Relaxed structures from a DFT study of the gas-phase insertion AlCl3 + SiH2 → Al(SiH2Cl)Cl2

They can include metastable forms and fragments. Learned potentials proposed many of the starting structures.

A free molecule (2 H and 1 Si atoms, singlet), relaxed in ωB97X-D3(BJ):
3
pbc="F F F"
Si -0.463 0.402 0.349
H 1.047 0.45 0.158
H -0.584 -0.852 -0.506

A free molecule (1 Al, 3 Cl, 2 H and 1 Si atoms, singlet), relaxed in ωB97X-D3(BJ):
7
pbc="F F F"
Al -0.853 -0.991 -0.251
Cl -2.398 -0.853 -1.645
Cl -0.633 -2.772 0.803
Si 0.623 0.894 0.108
H 1.316 1.297 -1.141
H -0.109 2.072 0.637
Cl 2.054 0.354 1.49
